Relaxed surfaces of LiHfW3S8 (P63/mmc)

Miller indices refer to the conventional cell with roughly a = 6.5 Å, c = 13.3 Å. A slab's termination, or an adsorbate's site, needn't be the most stable one. Unless it was free, the lattice is the bulk crystal's, which may come from another functional.

A (0001) slab (4 Hf, 4 Li, 32 S and 12 W atoms), relaxed in r2SCAN:
52
Lattice="6.5628 0 0 0 11.3672 0 0 0 27.9997" pbc="T T F"
Li 0 0.001 7.807
S 1.699 0.971 9.198
S 4.863 0.971 9.198
S 3.281 3.712 9.2
S 0 3.799 9.235
S 1.579 6.676 9.197
S 4.983 6.676 9.197
S 0 9.41 9.196
S 3.281 9.463 9.229
W 0 5.698 10.75
Hf 3.281 5.687 10.719
W 1.635 2.846 10.756
W 4.928 2.846 10.756
W 1.651 8.53 10.758
W 4.911 8.53 10.758
W 3.281 11.334 10.762
Hf 0 11.364 10.783
S 1.704 0.98 12.315
S 4.858 0.98 12.315
S 3.281 3.729 12.3
S 0 3.798 12.267
S 1.589 6.665 12.302
S 4.974 6.665 12.302
S 0 9.4 12.317
S 3.281 9.465 12.284
Li 0 0.004 13.999
Li 3.281 5.68 14.001
S 3.281 1.886 15.733
S 0 1.955 15.699
S 1.577 4.704 15.685
S 4.986 4.704 15.685
S 0 7.586 15.716
S 3.281 7.651 15.683
S 1.693 10.386 15.698
S 4.87 10.386 15.698
W 1.647 2.838 17.243
W 4.916 2.838 17.243
W 0 5.717 17.237
Hf 3.281 5.687 17.217
W 1.63 8.521 17.242
W 4.933 8.521 17.242
W 3.281 11.352 17.25
Hf 0 11.363 17.281
S 3.281 1.885 18.765
S 0 1.972 18.799
S 1.582 4.712 18.801
S 4.981 4.712 18.801
S 0 7.588 18.771
S 3.281 7.641 18.804
S 1.702 10.374 18.803
S 4.861 10.374 18.803
Li 3.281 5.683 20.192

A (10-11) slab (4 Hf, 4 Li, 32 S and 12 W atoms), relaxed in r2SCAN with the first 21 atoms held:
52
Lattice="6.5628 0 0 3.2814 14.1879 0 0 0 25.4152" pbc="T T F"
S 3.281 1.339 11.442
S 6.563 1.336 11.366
Hf 3.281 6.656 11.625
W 6.563 6.661 11.615
W 4.912 13.753 11.62
W 8.213 13.753 11.62
S 1.582 4.84 11.902
S 4.981 4.84 11.902
S 4.981 11.581 12.708
S 8.145 11.581 12.708
Li 3.281 9.634 12.927
S 4.981 7.687 13.147
S 8.145 7.687 13.147
S 1.699 0.241 13.952
S 4.864 0.241 13.952
W 1.651 5.516 14.234
W 4.912 5.516 14.234
Hf 3.281 12.612 14.229
W 6.563 12.607 14.239
S 6.563 3.742 14.412
S 3.281 3.745 14.488
S 8.159 8.771 7.251
S 4.955 9.025 7.334
S 5.012 1.307 7.632
S 4.731 13.62 7.59
Li 4.974 11.307 8.387
S 1.49 2.485 8.791
Hf 3.111 0.628 9.003
W 6.599 0.637 9.101
S 3.294 6.192 9.083
S 6.55 5.995 9.221
W 8.023 7.847 9.156
W 5.104 7.877 9.16
Li 3.014 3.749 10.247
S 6.565 12.637 10.179
S 3.262 12.699 10.179
S 3.281 8.941 10.417
S 6.571 8.948 10.651
S 6.572 10.376 15.133
Li 0.588 1.487 15.703
S 3.257 6.597 15.7
S 6.584 6.658 15.708
S 3.29 10.378 15.657
S 6.574 13.508 16.471
W 3.272 4.489 16.644
W 5.206 11.58 16.649
W 7.941 11.582 16.647
Hf 6.542 4.496 16.743
S 3.297 13.134 16.845
S 1.732 2.92 17.474
S 4.733 4.628 18.398
S 6.576 10.833 18.385

A (0001) slab (2 Hf, 2 Li, 16 S and 6 W atoms), relaxed in r2SCAN with the first 13 atoms held:
26
Lattice="6.5628 0 0 -3.2814 5.6836 0 0 0 26.3035" pbc="T T F"
S 3.281 1.895 10.575
S 0 1.962 10.607
S -1.582 4.702 10.607
S 1.582 4.702 10.607
Li 0 0 12.304
S 1.699 0.981 14
S 4.864 0.981 14
S 3.281 3.721 14
S 0 3.789 14.033
Hf 0 0 15.554
W -1.631 2.847 15.554
W 1.631 2.847 15.554
W 0 5.672 15.554
S 3.281 1.895 7.537
S 0 1.966 7.506
S -1.579 4.701 7.506
S 1.579 4.701 7.506
Hf 0 0 9.027
W -1.639 2.843 9.058
W 1.639 2.843 9.058
W 0 5.682 9.058
S 1.703 0.983 17.128
S 4.86 0.983 17.128
S 3.281 3.717 17.128
S 0 3.789 17.077
Li 0 0 18.465

A (10-11) slab (8 Hf, 8 Li, 64 S and 24 W atoms), relaxed in r2SCAN:
104
Lattice="13.1257 0 0 3.2814 14.1879 0 0 0 25.4152" pbc="T T F"
S 8.133 10.954 7.144
S 11.348 10.959 7.147
S 1.944 2.918 7.182
S 8.539 3.003 7.201
S 4.784 11.193 7.239
S 14.699 11.214 7.251
S 4.9 4.593 8.123
S 11.492 4.653 8.157
Li 3.204 12.741 8.441
Hf 6.676 3.016 8.785
Hf 13.22 3.023 8.779
W 3.379 3.028 8.964
W 9.979 3.061 8.976
S 6.43 8.417 8.968
S 13.039 8.424 8.974
W 4.634 10.096 9.084
W 8.287 10.056 9.056
W 11.192 10.062 9.058
W 14.841 10.103 9.089
S 3.169 8.229 9.154
S 9.74 8.191 9.167
S 13.208 0.801 9.748
S 6.658 0.823 9.768
S 3.429 0.879 9.806
S 9.984 0.903 9.803
Li 5.968 6.088 9.879
Li 12.615 6.102 9.927
S 6.476 11.178 10.291
S 13.008 11.188 10.297
S 9.738 11.171 10.549
S 3.182 11.204 10.587
S 13.276 3.745 11.089
S 6.704 3.776 11.082
S 3.35 3.71 11.161
S 9.933 3.721 11.179
W 1.756 1.889 11.276
W 5.047 1.922 11.285
W 8.316 1.914 11.283
W 11.609 1.916 11.291
Hf 6.453 8.915 11.505
Hf 13.028 8.925 11.512
W 3.168 8.916 11.561
W 9.731 8.891 11.581
S 4.745 7.097 11.787
S 8.136 7.088 11.787
S 11.326 7.091 11.797
S 14.704 7.1 11.789
S 4.987 13.905 12.327
S 8.353 13.932 12.333
S 11.553 13.93 12.329
S 14.907 13.922 12.335
Li 6.598 11.913 12.701
Li 13.091 11.909 12.715
S 4.781 9.9 13.08
S 8.136 9.892 13.086
S 11.336 9.89 13.083
S 14.701 9.917 13.088
S 1.703 2.534 13.626
S 5.081 2.544 13.618
S 8.271 2.547 13.628
S 11.662 2.538 13.628
W 6.676 0.743 13.835
Hf 3.379 0.709 13.903
Hf 9.954 0.719 13.91
W 13.239 0.719 13.854
W 4.798 7.719 14.124
W 8.091 7.721 14.132
W 11.36 7.713 14.13
W 14.651 7.746 14.139
S 6.474 5.914 14.236
S 3.131 5.89 14.327
S 9.703 5.858 14.333
S 13.057 5.924 14.254
S 3.381 12.618 14.828
S 9.95 12.651 14.866
S 6.68 12.634 15.118
S 13.212 12.644 15.125
Li 3.792 3.533 15.489
Li 10.439 3.546 15.536
S 6.423 8.731 15.612
S 9.749 8.811 15.647
S 12.978 8.755 15.609
S 3.199 8.834 15.668
S 6.667 1.443 16.248
S 13.238 1.405 16.261
W 4.847 13.719 16.326
W 15.055 13.727 16.331
S 3.368 1.21 16.441
S 9.977 1.217 16.447
W 6.428 6.573 16.439
W 8.497 13.76 16.357
W 11.401 13.766 16.359
W 13.028 6.607 16.451
Hf 3.187 6.611 16.636
Hf 9.732 6.619 16.631
Li 3.359 11.081 16.975
S 4.915 4.981 17.259
S 11.507 5.041 17.292
S 7.868 6.632 18.214
S 14.463 6.716 18.233
S 4.99 12.608 18.165
S 14.904 12.629 18.176
S 8.341 12.863 18.269
S 11.555 12.868 18.271

A (11-22) slab (8 Hf, 8 Li, 64 S and 24 W atoms), relaxed in r2SCAN:
104
Lattice="11.3672 0 0 0 14.5624 0 0 0 26.7172" pbc="T T F"
S 2.965 3.451 6.995
S 9.483 3.694 7.413
Hf 0.516 3.074 7.723
S 1.648 10.078 7.655
S 7.303 10.389 7.665
S 6.632 1.116 8.028
W 5.089 2.919 7.962
S 10.106 8.005 8.127
S 1.037 0.845 8.245
S 4.716 8.09 8.331
Li 9.341 5.799 8.956
W 8.564 2.305 9.085
W 3.011 9.356 9.144
W 8.627 9.47 9.11
W 3.084 2.217 9.161
Li 6.726 12.009 9.549
S 6.587 3.791 9.569
S 10.209 10.99 9.635
S 3.778 0.049 9.741
S 9.445 0.198 9.652
S 1.934 7.303 9.763
S 7.496 7.398 9.819
S 1.077 3.727 9.885
S 4.639 10.866 9.857
Hf 5.72 1.48 10.447
W 11.319 1.536 10.402
Hf 11.323 8.721 10.362
W 5.632 8.719 10.532
S 0.957 13.962 11.062
S 9.463 2.892 11.165
S 4.676 6.591 11.182
S 10.4 6.576 11.218
S 1.915 10.083 11.183
S 7.502 10.066 11.216
S 6.678 13.875 11.203
S 3.784 2.874 11.293
Li 11.333 11.671 11.819
W 2.864 0.7 11.926
W 8.534 0.743 11.856
W 8.537 7.975 11.949
Li 5.745 4.352 11.974
W 2.82 7.947 11.969
S 0.963 2.124 12.539
S 10.428 9.332 12.633
S 3.797 13.161 12.627
S 9.393 13.15 12.587
S 6.677 2.066 12.678
S 7.651 5.839 12.673
S 1.887 5.858 12.665
S 4.663 9.377 12.651
Hf 0.013 14.515 13.318
W 0.011 7.219 13.362
Hf 5.671 7.216 13.4
W 5.673 14.511 13.355
S 9.4 1.329 14.044
S 10.374 5.102 14.039
S 3.796 1.31 14.052
S 1.886 8.569 14.09
S 7.658 8.58 14.13
S 1.021 12.354 14.066
S 6.623 12.399 14.084
S 4.721 5.044 14.178
Li 11.306 2.816 14.743
W 2.864 13.783 14.749
W 2.82 6.468 14.791
W 8.514 13.756 14.768
W 8.517 6.425 14.861
Li 5.717 10.06 14.898
S 1.9 4.294 15.425
S 1.008 0.577 15.535
S 6.651 0.592 15.499
S 10.373 7.856 15.514
S 3.768 11.648 15.534
S 9.549 11.665 15.502
S 7.588 4.276 15.552
S 4.727 7.769 15.656
W 0.052 13.011 16.185
W 5.732 5.632 16.315
Hf 11.331 5.688 16.271
Hf 5.728 13.009 16.355
S 4.606 3.442 16.832
S 1.045 10.865 16.86
S 9.555 14.333 16.899
S 1.906 7.119 16.976
S 3.75 14.428 16.954
S 10.464 3.377 17.148
S 7.606 6.97 17.066
S 6.841 10.741 17.082
Li 10.325 9.721 17.168
W 8.487 4.863 17.632
W 2.6 4.952 17.556
W 8.424 12.26 17.607
W 2.673 12.375 17.574
Li 7.71 1.369 17.761
S 0.967 13.641 18.386
S 4.646 6.323 18.472
S 6.944 13.726 18.59
S 10.419 6.052 18.689
W 0.595 4.25 18.755
Hf 5.168 4.094 18.994
S 9.748 11.342 19.052
S 4.036 11.653 19.062
S 7.568 3.474 19.304
S 2.719 3.717 19.722
